Relaxed structures from a DFT study of one Au atom on free-standing monolayer 1H-TaS2 with one Ta vacancy

They can include metastable forms and reference structures, such as a clean host or a free molecule. Learned potentials proposed many of the starting structures, and made any amorphous part.

A slab (AuS32Ta15), relaxed in rev-vdW-DF2:
48
Lattice="13.3021 0 0 -6.6511 11.52 0 0 0 17" pbc="T T F"
S 9.908 1.955 5.829
S 1.659 4.914 5.815
S -1.687 4.957 5.831
S 4.844 10.563 5.84
S 3.341 1.94 5.898
S 6.638 1.982 5.927
S 4.991 4.9 5.927
S 8.264 4.896 5.873
S -0.016 7.759 5.928
S -1.689 10.613 5.927
S 1.605 10.633 5.924
S 3.324 7.745 5.965
S -3.322 7.752 5.976
S 6.627 7.804 6.008
S -0.028 1.944 6.075
S -5.092 10.648 6.312
Ta 11.441 3.056 7.33
Ta 1.779 3.061 7.365
Ta 0.007 5.803 7.438
Ta 3.37 11.489 7.424
Ta 3.399 0.049 7.547
Ta 6.62 0.042 7.491
Ta 4.997 2.977 7.481
Ta 8.303 3.009 7.457
Ta 3.285 5.8 7.473
Ta 6.68 5.806 7.51
Ta 9.909 5.763 7.476
Ta -1.646 8.719 7.521
Ta 1.643 8.719 7.493
Ta 8.32 8.624 7.577
Ta 4.923 8.816 7.571
S -0.056 1.591 8.161
S 3.278 2.003 9.029
S 6.656 1.997 9.03
S 9.998 1.967 8.972
S -1.643 4.832 8.994
S 1.614 4.821 9.031
S 4.968 4.882 9.048
S 0.002 7.697 9.044
S 3.284 7.689 9.043
S 1.644 10.643 9.031
S 8.296 4.852 9.09
S -3.267 7.679 9.078
S 6.616 7.746 9.106
S -1.639 10.615 9.113
S 4.81 10.53 9.184
S -4.927 10.569 9.154
Au -4.092 10.044 11.185

A slab (AuS32Ta15), relaxed in rev-vdW-DF2:
48
Lattice="13.3021 0 0 -6.6511 11.52 0 0 0 17" pbc="T T F"
S -3.239 7.594 6.626
S -4.896 10.507 6.647
S -1.545 10.528 6.626
S 3.306 2.015 6.659
S 5.026 4.778 6.747
S 6.559 7.649 6.659
S 6.724 1.928 6.77
S 8.344 4.732 6.77
S 1.678 4.809 6.756
S 0.05 7.651 6.794
S 3.325 7.663 6.756
S -1.676 4.732 6.876
S 1.715 10.605 6.876
S 0.004 1.912 6.956
S 10.088 1.856 7.008
S 4.996 10.561 6.956
Ta 3.495 0.101 8.074
Ta 8.311 8.442 8.074
Ta -1.672 8.645 8.247
Ta 6.612 0.03 8.33
Ta 5.013 2.858 8.303
Ta 1.599 2.954 8.341
Ta 6.682 5.749 8.303
Ta 3.335 5.755 8.288
Ta 9.931 5.779 8.33
Ta 4.891 8.659 8.341
Ta 8.33 2.87 8.401
Ta 0.023 5.714 8.369
Ta 1.714 8.643 8.369
Ta -1.487 2.905 8.538
Ta 3.391 11.356 8.538
S -5.376 10.783 8.721
S 3.287 1.843 9.807
S -3.372 7.777 9.798
S 6.698 7.751 9.806
S -1.77 10.551 9.799
S 6.629 1.915 9.921
S 5.021 4.781 9.858
S 8.308 4.821 9.92
S -1.717 4.941 9.944
S 1.743 4.87 9.908
S 3.305 7.575 9.908
S -0.046 7.706 9.855
S 1.513 10.537 9.944
S 9.977 1.92 10.022
Au 12.698 0.348 10.293
S 0.137 2.511 10.374
S 4.545 10.145 10.374

A slab (AuS32Ta15), relaxed in rev-vdW-DF2:
48
Lattice="13.3021 0 0 -6.6511 11.52 0 0 0 17" pbc="T T F"
S -4.74 10.417 6.702
S 3.289 1.931 6.986
S 6.644 1.931 7.02
S -1.654 4.755 7.02
S 1.651 4.819 7.04
S 4.983 4.803 6.961
S 8.301 4.801 7.021
S -3.285 7.597 6.951
S 0.027 7.665 7.027
S 3.305 7.681 7.039
S 6.623 7.706 6.986
S -1.57 10.564 6.953
S 1.706 10.573 7.02
S 10.006 1.903 7.107
S 0.032 1.924 7.156
S 5.001 10.532 7.157
Ta -4.931 8.726 8.415
Ta -3.372 11.426 8.413
Ta -1.695 8.655 8.514
Ta 1.712 2.932 8.628
Ta 4.968 2.934 8.556
Ta 8.291 2.893 8.605
Ta -3.307 5.742 8.565
Ta -0.035 5.741 8.592
Ta 3.381 5.728 8.583
Ta 6.595 5.752 8.556
Ta 4.968 8.571 8.629
Ta 1.663 8.678 8.592
Ta 0.027 11.517 8.565
Ta -1.68 2.938 8.676
Ta 3.266 11.507 8.676
Au 12.907 0.229 8.852
S -4.968 10.548 10.036
S 3.316 1.843 10.083
S 6.604 1.919 10.126
S 8.291 4.84 10.125
S -3.365 7.704 10.063
S -0.035 7.701 10.102
S 6.712 7.727 10.084
S -1.703 10.58 10.06
S 9.942 1.941 10.206
S 5.001 4.793 10.169
S -1.691 4.863 10.203
S 1.658 4.852 10.164
S 3.279 7.658 10.166
S 1.594 10.551 10.202
S 0.016 2.118 10.298
S 4.826 10.448 10.298

A slab (AuS32Ta15), relaxed in rev-vdW-DF2:
48
Lattice="13.3021 0 0 -6.6511 11.52 0 0 0 17" pbc="T T F"
S 3.315 1.922 6.926
S 6.667 1.915 6.924
S 9.965 1.926 6.935
S 0.001 2.068 6.937
S -1.663 4.836 6.918
S 1.638 4.826 6.926
S 8.326 4.789 6.924
S -3.271 7.66 6.878
S -0.007 7.684 6.889
S 3.29 7.688 6.926
S 6.644 7.688 6.926
S -1.618 10.522 6.878
S 1.631 10.542 6.918
S 4.86 10.485 6.937
S 4.989 4.8 6.957
S -5.018 10.577 7.409
Ta 3.607 0.054 8.501
Au 12.689 0.354 8.5
Ta 5.04 2.857 8.5
Ta 8.284 2.897 8.499
Ta -1.732 3.003 8.5
Ta 1.729 2.968 8.5
Ta 6.697 5.727 8.5
Ta -3.33 5.772 8.5
Ta -0.014 5.843 8.499
Ta 3.322 5.762 8.5
Ta 8.407 8.368 8.501
Ta 4.945 8.539 8.5
Ta -1.632 8.622 8.5
Ta 1.584 8.611 8.499
Ta -0.013 11.518 8.5
Ta 3.185 11.518 8.5
S -5.017 10.576 9.595
S 4.989 4.8 10.043
S 3.315 1.923 10.074
S 6.667 1.915 10.075
S 9.965 1.926 10.064
S 0.001 2.069 10.063
S -1.663 4.836 10.081
S 1.638 4.826 10.073
S 8.326 4.789 10.075
S -3.27 7.66 10.122
S -0.006 7.684 10.11
S 3.29 7.688 10.073
S 6.643 7.687 10.074
S -1.617 10.522 10.122
S 1.631 10.542 10.081
S 4.86 10.485 10.063

A slab (S32Ta15), relaxed in rev-vdW-DF2:
47
Lattice="13.3021 0 0 -6.6511 11.52 0 0 0 17" pbc="T T F"
S -4.748 10.421 6.676
S -3.297 7.614 6.935
S -1.593 10.568 6.936
S 3.309 1.938 6.966
S 6.674 1.922 6.998
S 1.69 4.814 7.013
S 4.967 4.812 6.969
S 8.324 4.779 6.998
S 3.326 7.649 7.012
S 6.628 7.684 6.964
S 1.729 10.583 7.05
S 0.019 1.905 7.065
S -1.65 4.73 7.051
S 0.033 7.661 7.055
S 5.01 10.549 7.061
S 10.027 1.891 7.182
Ta -4.97 8.773 8.433
Ta -3.432 11.437 8.435
Ta 1.573 2.863 8.525
Ta 4.983 2.908 8.534
Ta -3.314 5.767 8.537
Ta 6.624 5.751 8.533
Ta -1.718 8.672 8.507
Ta 4.958 8.726 8.522
Ta -0.001 11.506 8.537
Ta 8.282 2.898 8.617
Ta 0.003 5.682 8.588
Ta 3.327 5.759 8.591
Ta 1.732 8.676 8.587
Ta -1.546 2.845 8.743
Ta 3.413 11.437 8.741
S 3.293 1.872 10.026
S -3.382 7.722 10.047
S 6.676 7.732 10.024
S -5.063 10.603 9.973
S -1.727 10.588 10.047
S 6.605 1.902 10.127
S 1.677 4.798 10.143
S 4.994 4.797 10.133
S 8.306 4.849 10.127
S -0.029 7.697 10.066
S 3.335 7.67 10.142
S 9.934 1.944 10.224
S -1.721 4.883 10.168
S 1.562 10.569 10.168
S -0.013 2.09 10.324
S 4.838 10.488 10.32
